Relaxed structures: P-421c Pd4S(001) on Pm-3m RbCaF3(100)

4 cells of Pd4S(001) on 5 of RbCaF3(100), with [100] along [012]; the film is strained by −3.4% and −3.4% in the plane and +5.5% along its normal. The learned potential PET-MAD placed the film on the substrate, for up to three pairs of terminations. DFT then relaxed up to 6 Å on each side of the interface, with the rest of the substrate held and the rest of the film rigid, and the same atoms of each slab alone.

The interface (25 Ca, 75 F, 80 Pd, 25 Rb and 20 S atoms), relaxed in r2SCAN+rVV10:
225
Lattice="4.4376 8.8753 0 -8.8753 4.4376 0 0 0 50.4" pbc="T T F"
F -2.22 2.223 7.262
F -6.658 6.66 7.262
F -2.221 6.66 7.262
F 2.217 6.66 7.262
F -2.22 11.098 7.262
Rb -4.439 4.436 7.481
Rb -0.002 4.436 7.481
Rb -4.439 8.874 7.481
Rb -0.002 8.874 7.481
Rb 4.436 8.874 7.481
Ca -2.224 2.217 9.464
F -0.004 2.214 9.497
F -6.662 4.437 9.501
F -2.224 4.437 9.501
F 2.213 4.437 9.501
Ca -6.662 6.655 9.464
F -4.442 6.652 9.497
Ca -2.224 6.655 9.464
F -0.004 6.652 9.497
Ca 2.214 6.655 9.464
F -2.224 8.875 9.501
F 2.213 8.875 9.501
F -4.442 11.09 9.497
Ca -2.224 11.092 9.464
F -0.004 11.09 9.497
F -2.218 2.222 11.696
Rb -4.444 4.434 11.727
Rb -0.006 4.434 11.727
F -6.656 6.659 11.696
F -2.218 6.659 11.696
F 2.22 6.659 11.696
Rb -4.444 8.871 11.727
Rb -0.006 8.871 11.727
Rb 4.432 8.871 11.727
F -2.218 11.097 11.696
F -4.438 2.219 13.912
Ca -2.219 2.219 13.912
F 0 2.219 13.912
F -6.657 4.438 13.912
F -2.219 4.438 13.912
F 2.219 4.438 13.912
Ca -6.657 6.657 13.912
F -4.438 6.656 13.912
Ca -2.219 6.657 13.912
F 0 6.657 13.912
Ca 2.219 6.657 13.912
F -2.219 8.875 13.912
F 2.219 8.875 13.912
F -4.438 11.094 13.912
Ca -2.219 11.094 13.912
Rb 0 0 16.131
F -2.219 2.219 16.131
Rb -4.438 4.438 16.131
Rb 0 4.438 16.131
F -6.657 6.657 16.131
F -2.219 6.657 16.131
F 2.219 6.657 16.131
Rb -4.438 8.875 16.131
Rb 0 8.875 16.131
F -2.219 11.094 16.131
F -4.438 2.219 18.35
Ca -2.219 2.219 18.35
F 0 2.219 18.35
F -6.657 4.438 18.35
F -2.219 4.438 18.35
F 2.219 4.438 18.35
Ca -6.657 6.657 18.35
F -4.438 6.656 18.35
Ca -2.219 6.657 18.35
F 0 6.657 18.35
Ca 2.219 6.657 18.35
F -2.219 8.875 18.35
F 2.219 8.875 18.35
F -4.438 11.094 18.35
Ca -2.219 11.094 18.35
Rb 0 0 20.568
F -2.219 2.219 20.568
Rb -4.438 4.438 20.568
Rb 0 4.438 20.568
F -6.657 6.657 20.568
F -2.219 6.657 20.568
F 2.219 6.657 20.568
Rb -4.438 8.875 20.568
Rb 0 8.875 20.568
F -2.219 11.094 20.568
F -4.438 2.219 22.787
Ca -2.219 2.219 22.787
F 0 2.219 22.787
F -6.657 4.438 22.787
F -2.219 4.438 22.787
F 2.219 4.438 22.787
Ca -6.657 6.657 22.787
F -4.438 6.656 22.787
Ca -2.219 6.657 22.787
F 0 6.657 22.787
Ca 2.219 6.657 22.787
F -2.219 8.875 22.787
F 2.219 8.875 22.787
F -4.438 11.094 22.787
Ca -2.219 11.094 22.787
Rb -4.458 4.364 24.943
Rb -4.377 8.911 24.93
Rb 0.002 0.043 24.965
F -2.092 2.214 24.984
Rb -0.048 4.427 24.955
F 2.013 6.529 24.972
F -6.756 6.651 25.032
F -2.142 6.798 25.024
Rb 0.018 8.901 24.964
F -2.152 11.062 24.997
F -4.385 11.152 26.754
F -4.471 2.255 26.914
F -2.332 4.423 26.882
F 2.218 8.861 26.877
F -4.468 6.376 27.095
Ca 2.326 6.651 27.105
F -6.185 8.876 27.131
Ca -2.279 2.198 27.165
F -6.757 4.465 27.206
Ca -2.186 6.593 27.195
Ca -6.679 6.758 27.211
Ca -2.228 11.096 27.196
F -0.023 2.491 27.318
F 0.059 6.414 27.349
F -2.286 8.852 27.272
Pd -4.304 5.096 28.891
Pd -7.024 4.535 29.475
Pd -4.702 8.868 29.458
Pd -0.242 6.697 29.592
Pd -1.897 9.019 29.616
Pd 0.279 2.416 29.656
Pd 2.445 7.027 29.909
Pd -2.386 2.111 30.116
Pd -3 6.746 30.536
Pd -0.785 11.346 30.466
S -3.569 3.969 30.576
Pd -3.565 11.087 30.645
Pd 1.489 4.593 30.673
Pd -5.796 6.732 30.692
Pd -1.365 4.504 30.825
Pd 3.769 9.03 30.908
Pd 0.726 8.925 31.008
S -5.42 9.96 31.33
S -7.594 5.594 31.387
S -1.125 7.686 31.414
Pd -6.604 3.78 32.425
Pd -4.182 5.15 32.435
Pd -4.346 8.278 32.448
Pd -1.901 9.657 32.407
Pd 0.212 2.923 32.479
Pd 0.094 6.035 32.52
Pd 2.474 7.348 32.637
Pd -2.154 1.538 32.704
Pd -4.415 2.585 33.569
Pd 2.236 4.689 33.636
Pd -6.365 6.374 33.625
Pd -2.21 6.986 33.567
Pd 0.068 0.266 33.699
Pd -1.96 4.206 33.665
Pd -4.094 10.827 33.674
Pd 0.275 8.658 33.766
S 0.142 4.428 34.483
S -4.274 6.642 34.486
S 2.403 8.881 34.516
S -2.004 11.089 34.488
Pd -2.348 2.076 35.446
Pd 0.404 2.348 35.443
Pd -6.785 4.295 35.446
Pd -4.034 4.567 35.443
Pd -0.129 6.513 35.446
Pd 2.623 6.786 35.443
Pd -4.567 8.732 35.446
Pd -1.815 9.005 35.443
Pd -1.364 4.355 36.58
Pd 1.639 4.504 36.579
Pd -5.802 6.573 36.58
Pd -2.799 6.723 36.579
Pd 0.854 8.792 36.58
Pd 3.858 8.942 36.579
Pd -3.583 11.011 36.58
Pd -0.58 11.161 36.579
S -3.192 3.32 37.489
S -7.629 5.538 37.489
S -0.973 7.757 37.489
S -5.41 9.976 37.489
Pd -2.151 1.488 38.385
Pd 0.208 2.934 38.384
Pd -6.589 3.707 38.385
Pd -4.23 5.153 38.384
Pd 0.067 5.926 38.385
Pd 2.426 7.372 38.384
Pd -4.37 8.145 38.385
Pd -2.011 9.59 38.384
Pd 0.025 0.268 39.503
Pd -4.413 2.487 39.503
Pd -1.971 4.151 39.504
Pd 2.244 4.706 39.503
Pd -6.409 6.37 39.504
Pd -2.194 6.924 39.503
Pd 0.248 8.589 39.504
Pd -4.19 10.808 39.504
S 0.137 4.434 40.363
S -4.301 6.653 40.363
S 2.356 8.872 40.363
S -2.082 11.09 40.363
Pd -2.341 2.06 41.391
Pd 0.384 2.369 41.384
Pd -6.779 4.279 41.391
Pd -4.053 4.588 41.384
Pd -0.123 6.498 41.391
Pd 2.603 6.807 41.384
Pd -4.56 8.716 41.391
Pd -1.834 9.026 41.384
Pd -1.356 4.394 42.387
Pd 1.616 4.476 42.386
Pd -5.794 6.612 42.387
Pd -2.822 6.695 42.386
Pd 0.862 8.831 42.387
Pd 3.835 8.914 42.386
Pd -3.575 11.05 42.387
Pd -0.603 11.133 42.386
S -3.2 3.327 43.179
S -7.638 5.546 43.179
S -0.982 7.764 43.179
S -5.419 9.983 43.179

The strained slab of P-421c Pd4S(001) alone (80 Pd and 20 S atoms), relaxed in r2SCAN+rVV10:
100
Lattice="4.4376 8.8753 0 -8.8753 4.4376 0 0 0 26.88" pbc="T T F"
Pd -2.347 2.034 6.652
Pd 0.39 2.327 6.651
Pd -6.785 4.253 6.652
Pd -4.048 4.545 6.65
Pd -0.128 6.472 6.652
Pd 2.609 6.765 6.652
Pd -4.567 8.691 6.652
Pd -1.829 8.983 6.651
Pd -1.301 4.334 7.739
Pd 1.562 4.465 7.744
Pd -5.738 6.553 7.738
Pd -2.877 6.684 7.743
Pd 0.918 8.772 7.739
Pd 3.78 8.903 7.744
Pd -3.519 10.991 7.738
Pd -0.658 11.121 7.743
S -3.198 3.291 8.361
S -7.635 5.511 8.362
S -0.979 7.729 8.361
S -5.416 9.948 8.363
Pd -2.193 1.512 9.508
Pd 0.223 2.846 9.506
Pd -6.631 3.731 9.508
Pd -4.214 5.064 9.505
Pd 0.026 5.95 9.508
Pd 2.442 7.284 9.506
Pd -4.412 8.168 9.508
Pd -1.995 9.502 9.506
Pd -0.019 0.235 10.654
Pd -4.456 2.454 10.654
Pd -1.951 4.122 10.652
Pd 2.2 4.673 10.654
Pd -6.389 6.34 10.651
Pd -2.237 6.891 10.654
Pd 0.267 8.56 10.652
Pd -4.17 10.778 10.651
S 0.124 4.399 11.512
S -4.314 6.618 11.512
S 2.342 8.837 11.512
S -2.095 11.056 11.512
Pd -2.361 2.044 12.443
Pd 0.39 2.316 12.44
Pd -6.799 4.263 12.443
Pd -4.048 4.535 12.44
Pd -0.143 6.481 12.443
Pd 2.609 6.754 12.44
Pd -4.58 8.7 12.443
Pd -1.829 8.973 12.44
Pd -1.378 4.323 13.577
Pd 1.625 4.472 13.575
Pd -5.816 6.541 13.577
Pd -2.813 6.691 13.575
Pd 0.841 8.76 13.577
Pd 3.844 8.91 13.575
Pd -3.597 10.979 13.577
Pd -0.594 11.129 13.575
S -3.205 3.288 14.486
S -7.643 5.506 14.486
S -0.987 7.725 14.486
S -5.424 9.944 14.486
Pd -2.165 1.456 15.382
Pd 0.194 2.902 15.381
Pd -6.603 3.675 15.382
Pd -4.244 5.121 15.381
Pd 0.054 5.894 15.382
Pd 2.413 7.34 15.381
Pd -4.384 8.113 15.382
Pd -2.025 9.558 15.381
Pd 0.011 0.236 16.5
Pd -4.426 2.455 16.5
Pd -1.985 4.119 16.5
Pd 2.23 4.674 16.5
Pd -6.422 6.338 16.5
Pd -2.208 6.892 16.5
Pd 0.234 8.557 16.5
Pd -4.204 10.776 16.5
S 0.123 4.402 17.36
S -4.314 6.621 17.36
S 2.342 8.84 17.36
S -2.096 11.058 17.36
Pd -2.355 2.028 18.388
Pd 0.371 2.337 18.381
Pd -6.793 4.247 18.388
Pd -4.067 4.556 18.381
Pd -0.136 6.466 18.388
Pd 2.589 6.775 18.381
Pd -4.574 8.684 18.388
Pd -1.848 8.994 18.381
Pd -1.37 4.362 19.384
Pd 1.602 4.444 19.383
Pd -5.808 6.58 19.384
Pd -2.835 6.663 19.383
Pd 0.849 8.799 19.384
Pd 3.821 8.882 19.383
Pd -3.589 11.018 19.384
Pd -0.617 11.101 19.383
S -3.214 3.295 20.176
S -7.652 5.514 20.176
S -0.995 7.732 20.176
S -5.433 9.951 20.176

The interface (25 Ca, 75 F, 80 Pd, 25 Rb and 20 S atoms), relaxed in r2SCAN+rVV10:
225
Lattice="4.4376 8.8753 0 -8.8753 4.4376 0 0 0 50.4" pbc="T T F"
Ca -2.222 2.218 7.335
F -0.003 2.216 7.33
F -6.664 4.437 7.325
F -2.227 4.437 7.325
F 2.211 4.437 7.325
Ca -6.66 6.655 7.335
F -4.441 6.654 7.33
Ca -2.222 6.655 7.335
F -0.003 6.654 7.33
Ca 2.216 6.655 7.335
F -2.227 8.875 7.325
F 2.211 8.875 7.325
F -4.441 11.091 7.33
Ca -2.222 11.093 7.335
F -0.003 11.091 7.33
F -2.218 2.219 9.494
Rb -4.441 4.438 9.473
Rb -0.003 4.438 9.473
F -6.655 6.656 9.494
F -2.218 6.656 9.494
F 2.22 6.656 9.494
Rb -4.441 8.875 9.473
Rb -0.003 8.875 9.473
Rb 4.434 8.875 9.473
F -2.218 11.094 9.494
F -4.438 2.219 11.716
Ca -2.219 2.219 11.716
F 0 2.219 11.716
F -6.657 4.438 11.716
F -2.219 4.438 11.716
F 2.219 4.438 11.716
Ca -6.657 6.657 11.716
F -4.438 6.656 11.716
Ca -2.219 6.657 11.716
F 0 6.657 11.716
Ca 2.219 6.657 11.716
F -2.219 8.875 11.716
F 2.219 8.875 11.716
F -4.438 11.094 11.716
Ca -2.219 11.094 11.716
Rb 0 0 13.934
F -2.219 2.219 13.934
Rb -4.438 4.438 13.934
Rb 0 4.438 13.934
F -6.657 6.657 13.934
F -2.219 6.657 13.934
F 2.219 6.657 13.934
Rb -4.438 8.875 13.934
Rb 0 8.875 13.934
F -2.219 11.094 13.934
F -4.438 2.219 16.153
Ca -2.219 2.219 16.153
F 0 2.219 16.153
F -6.657 4.438 16.153
F -2.219 4.438 16.153
F 2.219 4.438 16.153
Ca -6.657 6.657 16.153
F -4.438 6.656 16.153
Ca -2.219 6.657 16.153
F 0 6.657 16.153
Ca 2.219 6.657 16.153
F -2.219 8.875 16.153
F 2.219 8.875 16.153
F -4.438 11.094 16.153
Ca -2.219 11.094 16.153
Rb 0 0 18.372
F -2.219 2.219 18.372
Rb -4.438 4.438 18.372
Rb 0 4.438 18.372
F -6.657 6.657 18.372
F -2.219 6.657 18.372
F 2.219 6.657 18.372
Rb -4.438 8.875 18.372
Rb 0 8.875 18.372
F -2.219 11.094 18.372
F -4.438 2.219 20.591
Ca -2.219 2.219 20.591
F 0 2.219 20.591
F -6.657 4.438 20.591
F -2.219 4.438 20.591
F 2.219 4.438 20.591
Ca -6.657 6.657 20.591
F -4.438 6.656 20.591
Ca -2.219 6.657 20.591
F 0 6.657 20.591
Ca 2.219 6.657 20.591
F -2.219 8.875 20.591
F 2.219 8.875 20.591
F -4.438 11.094 20.591
Ca -2.219 11.094 20.591
F -2.156 2.129 22.802
Rb -4.447 4.438 22.757
Rb 0.009 4.436 22.775
F -6.746 6.654 22.777
F -2.164 6.743 22.791
F 2.24 6.728 22.833
Rb -4.433 8.892 22.767
Rb -0.019 8.875 22.777
F -2.269 11.031 22.812
Rb -4.429 13.307 22.752
F -6.688 4.418 24.783
F -4.452 6.664 24.764
F -4.408 2.225 24.869
F 2.154 4.404 24.875
F -2.174 4.466 24.861
Ca -2.189 2.215 25.009
F 0.009 2.173 25.046
Ca -6.673 6.615 24.975
Ca -2.228 6.706 24.999
F -0.024 6.713 25.013
F -2.212 8.912 25.043
Ca -2.195 11.109 25.044
Ca 2.183 6.639 25.068
F -4.443 11.028 25.128
F 2.242 8.865 25.242
Rb -4.323 4.563 26.845
Rb -4.662 8.681 26.899
Rb -0.113 4.437 27.026
Rb -0.043 9.195 27.128
Rb -4.252 13.106 27.057
F -2.172 2.569 27.195
F 2.009 6.171 27.239
F -6.431 6.321 27.183
F -2.62 6.826 27.193
F -1.849 11.425 27.255
Pd -2.323 3.205 29.347
Pd 2.011 5.447 29.376
Pd -6.652 5.648 29.388
Pd -2.552 7.465 29.383
Pd -5.237 3.065 29.506
Pd -3.999 9.951 29.726
Pd -0.738 1.06 29.779
Pd 0.371 7.552 29.787
Pd 0.663 3.292 30.51
Pd -3.904 5.382 30.497
Pd -1.075 5.365 30.536
Pd -5.37 7.713 30.514
Pd 2.926 7.556 30.811
Pd -1.536 9.664 30.791
Pd 1.173 9.942 30.777
Pd -3.228 12.312 30.758
S -3.644 3.264 31.173
S -7.908 5.613 31.302
S -1.357 7.482 31.319
S -5.745 9.779 31.338
Pd -1.579 3.406 32.297
Pd -5.554 2.949 32.438
Pd 1.063 5.211 32.369
Pd -5.894 5.712 32.38
Pd -3.381 7.396 32.371
Pd -1.128 0.726 32.524
Pd 0.716 7.913 32.519
Pd -3.7 10.167 32.475
Pd 0.802 2.519 33.497
Pd -1.256 6.129 33.522
Pd -5.68 8.376 33.533
Pd -7.863 3.945 33.604
Pd -3.618 4.713 33.553
Pd 3.039 6.931 33.63
Pd -1.413 9.151 33.624
Pd 0.973 10.597 33.62
S -0.218 4.321 34.427
S -4.651 6.543 34.439
S 2.003 8.765 34.442
S -2.436 10.983 34.447
Pd -0.607 0.92 35.367
Pd -5.044 3.139 35.367
Pd -2.039 3.285 35.364
Pd 1.612 5.358 35.367
Pd -6.477 5.504 35.364
Pd -2.825 7.577 35.367
Pd 0.179 7.723 35.364
Pd -4.258 9.942 35.364
Pd 0.626 3.074 36.501
Pd -3.811 5.293 36.501
Pd -1.056 5.567 36.5
Pd 2.845 7.512 36.501
Pd -5.493 7.786 36.5
Pd -1.592 9.731 36.501
Pd 1.163 10.004 36.5
Pd -3.274 12.223 36.5
S -3.543 3.21 37.41
S -7.98 5.429 37.41
S -1.324 7.648 37.41
S -5.762 9.867 37.41
Pd -1.194 0.725 38.306
Pd -5.632 2.944 38.306
Pd -1.453 3.479 38.306
Pd 1.025 5.163 38.306
Pd -5.891 5.698 38.306
Pd -3.413 7.381 38.306
Pd 0.765 7.917 38.306
Pd -3.672 10.136 38.306
Pd 0.828 2.467 39.425
Pd -3.61 4.686 39.425
Pd -1.258 6.171 39.424
Pd 3.047 6.905 39.425
Pd -5.695 8.39 39.424
Pd -1.391 9.124 39.425
Pd 0.961 10.609 39.424
Pd -3.477 12.828 39.424
S -0.211 4.323 40.284
S -4.649 6.542 40.284
S 2.008 8.761 40.284
S -2.43 10.979 40.284
Pd -0.623 0.916 41.312
Pd -5.061 3.135 41.312
Pd -2.011 3.282 41.306
Pd 1.596 5.354 41.312
Pd -6.449 5.501 41.306
Pd -2.842 7.572 41.312
Pd 0.208 7.72 41.306
Pd -4.23 9.939 41.306
Pd 0.653 3.104 42.308
Pd -3.785 5.323 42.308
Pd -1.064 5.532 42.307
Pd 2.872 7.542 42.308
Pd -5.502 7.75 42.307
Pd -1.566 9.761 42.308
Pd 1.155 9.969 42.307
Pd -3.283 12.188 42.307
S -3.532 3.208 43.1
S -7.969 5.426 43.1
S -1.313 7.645 43.1
S -5.751 9.864 43.1

The interface (25 Ca, 75 F, 80 Pd, 25 Rb and 20 S atoms), relaxed in r2SCAN+rVV10:
225
Lattice="4.4376 8.8753 0 -8.8753 4.4376 0 0 0 50.4" pbc="T T F"
Ca -2.222 2.218 7.388
F -0.003 2.216 7.383
F -6.664 4.437 7.378
F -2.227 4.437 7.378
F 2.211 4.437 7.378
Ca -6.66 6.655 7.388
F -4.441 6.654 7.383
Ca -2.222 6.655 7.388
F -0.003 6.654 7.383
Ca 2.216 6.655 7.388
F -2.227 8.875 7.378
F 2.211 8.875 7.378
F -4.441 11.091 7.383
Ca -2.222 11.093 7.388
F -0.003 11.091 7.383
F -2.218 2.219 9.546
Rb -4.441 4.438 9.525
Rb -0.003 4.438 9.525
F -6.655 6.656 9.546
F -2.218 6.656 9.546
F 2.22 6.656 9.546
Rb -4.441 8.875 9.525
Rb -0.003 8.875 9.525
Rb 4.434 8.875 9.525
F -2.218 11.094 9.546
F -4.438 2.219 11.768
Ca -2.219 2.219 11.768
F 0 2.219 11.768
F -6.657 4.438 11.768
F -2.219 4.438 11.768
F 2.219 4.438 11.768
Ca -6.657 6.657 11.768
F -4.438 6.656 11.768
Ca -2.219 6.657 11.768
F 0 6.657 11.768
Ca 2.219 6.657 11.768
F -2.219 8.875 11.768
F 2.219 8.875 11.768
F -4.438 11.094 11.768
Ca -2.219 11.094 11.768
Rb 0 0 13.987
F -2.219 2.219 13.987
Rb -4.438 4.438 13.987
Rb 0 4.438 13.987
F -6.657 6.657 13.987
F -2.219 6.657 13.987
F 2.219 6.657 13.987
Rb -4.438 8.875 13.987
Rb 0 8.875 13.987
F -2.219 11.094 13.987
F -4.438 2.219 16.206
Ca -2.219 2.219 16.206
F 0 2.219 16.206
F -6.657 4.438 16.206
F -2.219 4.438 16.206
F 2.219 4.438 16.206
Ca -6.657 6.657 16.206
F -4.438 6.656 16.206
Ca -2.219 6.657 16.206
F 0 6.657 16.206
Ca 2.219 6.657 16.206
F -2.219 8.875 16.206
F 2.219 8.875 16.206
F -4.438 11.094 16.206
Ca -2.219 11.094 16.206
Rb 0 0 18.425
F -2.219 2.219 18.425
Rb -4.438 4.438 18.425
Rb 0 4.438 18.425
F -6.657 6.657 18.425
F -2.219 6.657 18.425
F 2.219 6.657 18.425
Rb -4.438 8.875 18.425
Rb 0 8.875 18.425
F -2.219 11.094 18.425
F -4.438 2.219 20.643
Ca -2.219 2.219 20.643
F 0 2.219 20.643
F -6.657 4.438 20.643
F -2.219 4.438 20.643
F 2.219 4.438 20.643
Ca -6.657 6.657 20.643
F -4.438 6.656 20.643
Ca -2.219 6.657 20.643
F 0 6.657 20.643
Ca 2.219 6.657 20.643
F -2.219 8.875 20.643
F 2.219 8.875 20.643
F -4.438 11.094 20.643
Ca -2.219 11.094 20.643
Rb -4.41 4.44 22.831
Rb 0.001 4.441 22.775
Rb -8.818 4.469 22.802
F 2.217 6.526 22.83
F -6.632 6.665 22.841
Rb -4.431 8.87 22.832
Rb -0.009 8.886 22.813
F -2.233 2.412 22.864
F -2.195 6.59 22.896
F -2.182 11.092 22.858
F 2.255 8.893 24.642
F 0.038 2.32 24.928
F -6.622 4.453 25.011
F -4.422 6.602 25.019
Ca -6.624 6.681 25.048
Ca 2.279 6.729 25.01
F -6.49 8.92 25.018
F -2.209 8.887 25.027
F -4.39 2.245 25.072
Ca -2.171 2.201 25.096
Ca -2.227 6.662 25.144
F 0.024 6.71 25.078
Ca -2.158 11.105 25.071
F -4.378 11.159 25.059
F -2.171 4.437 25.359
Rb 0.309 4.552 26.837
Rb 0.003 8.871 27.04
Rb -8.673 4.388 27.068
F -2.137 1.446 27.185
Rb -4.576 4.546 27.18
F -6.817 6.649 27.244
F 2.302 6.705 27.233
Rb -4.459 9.064 27.183
F -2.071 11.18 27.314
F -2.485 6.917 27.372
S -0.99 3.309 29.39
Pd -1.658 1.101 29.527
Pd -3.356 6.982 29.509
Pd 2.434 6.939 29.609
Pd 1.099 2.324 29.698
Pd -1.956 11.292 29.68
Pd -2.847 4.38 30.139
Pd 0.016 5.177 30.102
Pd -1.182 8.652 30.089
S -4.196 11.313 30.108
S -5.501 6.774 30.245
S 1.036 8.826 30.381
Pd -6.302 8.867 30.95
Pd -3.615 9.281 31.012
Pd -8.374 4.445 31.119
Pd -5.501 4.646 31.159
Pd -4.037 2.062 31.295
Pd -1.132 2.771 31.652
Pd -1.761 6.506 31.685
Pd 0.889 7.058 31.789
Pd -4.458 7.027 32.321
Pd -5.201 11.115 32.356
Pd -2.354 11.32 32.386
Pd -7.278 6.614 32.474
Pd 2.393 9.2 32.473
Pd -3.077 4.501 32.817
Pd 0.327 4.643 32.775
Pd -0.886 9.013 32.803
S -4.917 3.309 33.221
S -0.228 1.282 33.471
S -2.632 7.764 33.499
S 2.054 5.76 33.652
Pd -5.681 5.229 34.287
Pd -3.531 9.731 34.31
Pd 0.761 10.59 34.341
Pd -1.291 3.062 34.449
Pd -1.408 6.079 34.442
Pd -5.875 8.234 34.364
Pd -3.683 12.705 34.358
Pd 0.94 7.601 34.466
Pd 0.993 2.098 35.541
Pd -3.445 4.317 35.541
Pd 0.721 4.853 35.544
Pd 3.212 6.536 35.541
Pd -3.716 7.072 35.544
Pd -1.226 8.755 35.541
Pd 2.94 9.29 35.544
Pd -1.497 11.509 35.544
S -1.363 4.587 36.451
S -5.801 6.806 36.451
S 0.855 9.025 36.451
S -3.582 11.244 36.451
Pd -3.847 2.232 37.362
Pd -1.095 2.505 37.359
Pd -8.284 4.451 37.362
Pd -5.533 4.723 37.359
Pd -1.628 6.67 37.362
Pd 1.123 6.942 37.359
Pd -6.066 8.888 37.362
Pd -3.314 9.161 37.359
Pd -2.867 4.544 38.401
Pd -7.305 6.763 38.401
Pd -0.648 8.981 38.401
Pd -5.086 11.2 38.401
Pd 0.022 4.677 38.724
Pd -4.415 6.896 38.724
Pd 2.241 9.115 38.724
Pd -2.197 11.334 38.724
S -0.255 1.325 39.278
S -4.692 3.544 39.278
S 1.964 5.763 39.278
S -2.473 7.982 39.278
Pd -1.676 2.783 40.185
Pd -6.114 5.001 40.185
Pd 0.543 7.22 40.185
Pd -3.895 9.439 40.185
Pd -1.987 6.119 40.386
Pd -6.425 8.338 40.386
Pd 0.232 10.557 40.386
Pd -4.206 12.776 40.386
Pd 0.849 2.01 41.47
Pd -3.588 4.229 41.47
Pd 3.068 6.448 41.47
Pd -1.37 8.667 41.47
Pd -0.161 4.535 41.635
Pd -4.599 6.753 41.635
Pd 2.058 8.972 41.635
Pd -2.38 11.191 41.635
Pd -1.674 2.289 42.872
Pd -6.112 4.508 42.872
Pd 0.545 6.727 42.872
Pd -3.893 8.946 42.872
Pd -0.021 0.062 43.058
Pd -4.458 2.281 43.058
S -1.93 4.51 43.057
Pd 2.198 4.5 43.058
S -6.367 6.729 43.057
Pd -2.239 6.719 43.058
S 0.289 8.947 43.057
S -4.149 11.166 43.057

The strained slab of P-421c Pd4S(001) alone (80 Pd and 20 S atoms), relaxed in r2SCAN+rVV10:
100
Lattice="4.4376 8.8753 0 -8.8753 4.4376 0 0 0 28" pbc="T T F"
S -1.024 3.67 6.981
S 1.196 8.109 6.982
Pd -1.257 1.335 7.191
Pd 0.963 5.774 7.191
Pd 0.943 2.93 7.876
Pd 3.162 7.368 7.876
Pd -3.129 3.364 7.952
Pd -3.324 6.32 8.049
Pd -0.909 7.802 7.952
Pd -1.105 10.757 8.049
S -5.592 6.814 8.357
S -3.373 11.252 8.358
Pd -8.154 4.598 8.723
Pd -5.935 9.036 8.723
Pd -5.411 4.559 8.783
Pd -1.071 5.127 8.775
Pd -3.192 8.997 8.783
Pd 1.147 9.566 8.776
Pd -1.215 2.488 9.698
Pd 1.004 6.926 9.698
Pd -6.992 6.384 10.315
Pd -4.773 10.822 10.315
Pd -3.123 4.536 10.42
Pd -4.272 7.145 10.428
Pd -0.905 8.974 10.421
Pd -2.053 11.583 10.428
Pd 0.792 4.354 10.593
Pd 3.011 8.792 10.593
S -0.05 1.508 11.444
S 2.169 5.945 11.444
Pd -1.137 6.092 11.547
Pd 1.082 10.53 11.548
S -4.683 3.462 11.57
S -2.465 7.9 11.57
Pd -1.227 3.289 12.323
Pd -5.614 5.423 12.349
Pd 0.991 7.726 12.324
Pd -5.784 8.418 12.272
Pd -3.395 9.861 12.349
Pd -3.565 12.856 12.272
Pd 1.083 2.236 13.429
Pd -3.354 4.454 13.429
Pd 0.812 4.99 13.432
Pd 3.302 6.673 13.429
Pd -3.626 7.209 13.432
Pd -1.135 8.892 13.429
Pd 3.03 9.428 13.432
Pd -1.407 11.647 13.432
S -1.273 4.725 14.339
S -5.711 6.944 14.339
S 0.946 9.162 14.339
S -3.492 11.381 14.339
Pd -3.756 2.369 15.25
Pd -1.005 2.642 15.247
Pd -8.194 4.588 15.25
Pd -5.443 4.861 15.247
Pd -1.538 6.807 15.25
Pd 1.214 7.08 15.247
Pd -5.975 9.026 15.25
Pd -3.224 9.298 15.247
Pd -2.777 4.681 16.289
Pd -7.214 6.9 16.289
Pd -0.558 9.119 16.289
Pd -4.996 11.338 16.289
Pd 0.113 4.815 16.612
Pd -4.325 7.033 16.612
Pd 2.332 9.252 16.612
Pd -2.106 11.471 16.612
S -0.164 1.463 17.166
S -4.602 3.682 17.166
S 2.055 5.901 17.166
S -2.383 8.119 17.166
Pd -1.585 2.92 18.073
Pd -6.023 5.139 18.073
Pd 0.633 7.357 18.073
Pd -3.804 9.576 18.073
Pd -1.897 6.256 18.274
Pd -6.335 8.475 18.274
Pd 0.322 10.694 18.274
Pd -4.116 12.913 18.274
Pd 0.94 2.148 19.358
Pd -3.498 4.367 19.358
Pd 3.159 6.586 19.358
Pd -1.279 8.804 19.358
Pd -0.07 4.672 19.523
Pd -4.508 6.891 19.523
Pd 2.148 9.11 19.523
Pd -2.289 11.329 19.523
Pd -1.583 2.427 20.76
Pd -6.021 4.645 20.76
Pd 0.635 6.864 20.76
Pd -3.802 9.083 20.76
Pd 0.07 0.2 20.946
Pd -4.368 2.418 20.946
S -1.839 4.647 20.945
Pd 2.289 4.637 20.946
S -6.277 6.866 20.945
Pd -2.149 6.856 20.946
S 0.379 9.085 20.945
S -4.058 11.304 20.945
